Relaxed structures: β-Al0.75Ga1.25O3/β-Al0.25Ga1.75O3 on β-Al1.25In0.5Ga0.25O3(010)

Each layer is strained to the substrate's lattice, and an alloy is one ordered cell. In a superlattice, the layers' middles were held while the interfaces relaxed.

A superlattice of the two layers (Al15Ga41O84), relaxed in r2SCAN:
140
Lattice="5.796 0 0 -2.7729 12.0234 0 0 0 20.8097" pbc="T T T"
Ga 4.38 1.125 0.011
Al 3.007 4.101 0.014
O 0.106 6.003 0.02
O 2.902 5.973 0.013
O 0.204 9.881 0.011
O 2.853 10.068 0.015
Ga -1.333 10.961 0.011
O -1.199 7.934 1.447
O 4.304 0.055 1.503
Ga 1.405 1.943 1.489
O 1.651 3.95 1.502
O 4.183 4.062 1.503
Ga 0.027 4.912 1.5
Ga 2.974 7.054 1.497
O 1.391 8.072 1.457
Ga 1.626 10.107 1.504
O -1.264 12.015 1.511
Ga 4.37 1.112 3.003
O 0.183 2.006 2.997
O 2.817 2.159 2.997
Al 3.015 4.105 3
O 0.1 5.956 3.007
O 2.913 5.985 2.995
Ga -0.012 7.896 2.986
O 0.227 9.923 2.999
O 2.854 10.055 3
Ga -1.339 10.954 3.005
O 4.304 0.052 4.5
Ga 1.411 1.942 4.5
O 1.655 3.947 4.5
O 4.176 4.064 4.5
Ga 0.027 4.892 4.5
Ga 2.967 7.036 4.5
O -1.23 7.951 4.5
O 1.408 8.08 4.5
Ga 1.635 10.11 4.5
O -1.264 12.016 4.5
Ga 4.373 1.108 6.001
O 0.184 2.005 6.001
O 2.819 2.156 6.001
Al 3.015 4.102 6.001
O 0.1 5.95 6.001
O 2.907 5.975 6.001
Ga -0.005 7.895 6.001
O 0.23 9.928 6.001
O 2.855 10.068 6.001
Ga -1.334 10.957 6.001
O 4.313 0.062 7.506
Ga 1.405 1.942 7.514
O 1.652 3.941 7.503
O 4.175 4.053 7.502
Ga 0.023 4.89 7.497
Ga 2.964 7.039 7.499
O -1.231 7.95 7.505
O 1.407 8.084 7.506
Ga 1.636 10.113 7.501
O -1.263 12.021 7.494
Ga 4.383 1.126 9.003
O 2.803 2.148 9.042
Al 3.006 4.096 8.998
O 0.099 5.95 8.99
O 2.904 5.977 8.999
Ga -0.011 7.897 9.013
O 0.226 9.933 8.999
O 2.864 10.067 8.997
Ga -1.333 10.978 9.002
O 0.217 1.99 9.055
O 1.519 0.048 10.48
O 4.304 0.051 10.487
Al 1.428 1.946 10.503
O 1.632 3.9 10.491
O 4.174 4.061 10.487
Ga 0.027 4.896 10.49
Ga 2.973 7.051 10.492
O -1.203 7.932 10.543
O 1.389 8.073 10.532
Ga 1.629 10.111 10.485
Ga 4.394 1.139 11.963
O 0.246 1.973 11.971
O 2.785 2.134 11.968
Al 2.995 4.092 11.965
O 0.106 6 11.96
O 2.895 5.966 11.97
Al 0.008 7.894 11.985
O 0.202 9.887 11.97
O 2.863 10.074 11.967
Ga -1.327 10.984 11.963
O 1.521 0.049 13.443
O 4.302 0.057 13.443
Al 1.423 1.944 13.448
O 1.629 3.899 13.442
O 4.181 4.052 13.442
Ga 0.027 4.913 13.441
Ga 2.979 7.065 13.443
O 1.37 8.061 13.448
Ga 1.617 10.112 13.441
O -1.175 7.915 13.45
Ga 4.389 1.144 14.919
O 0.241 1.979 14.919
O 2.781 2.136 14.919
Al 2.995 4.094 14.919
O 0.104 6.003 14.919
O 2.9 5.972 14.919
Al 0.002 7.892 14.919
O 0.199 9.884 14.919
O 2.862 10.059 14.919
Ga -1.334 10.979 14.919
O 1.517 0.05 16.392
O 4.303 0.053 16.392
Al 1.421 1.945 16.392
O 1.629 3.902 16.392
O 4.181 4.05 16.392
Ga 0.026 4.91 16.392
Ga 2.979 7.069 16.392
O -1.176 7.921 16.392
O 1.368 8.061 16.392
Ga 1.616 10.108 16.392
Ga 4.39 1.139 17.869
O 0.243 1.972 17.861
O 2.783 2.137 17.865
Al 2.996 4.099 17.869
O 0.107 6.003 17.868
O 2.899 5.976 17.868
Al 0.004 7.891 17.862
O 0.198 9.882 17.868
O 2.861 10.062 17.87
Ga -1.333 10.981 17.87
O 4.296 0.045 19.341
Al 1.427 1.948 19.327
O 1.63 3.905 19.34
O 4.181 4.066 19.343
Ga 0.031 4.916 19.348
Ga 2.983 7.066 19.346
O -1.171 7.916 19.339
O 1.372 8.058 19.341
Ga 1.614 10.105 19.346
O 1.518 0.045 19.351
O 0.212 1.989 20.768
O 2.8 2.148 20.781
Al 0.009 7.892 20.806
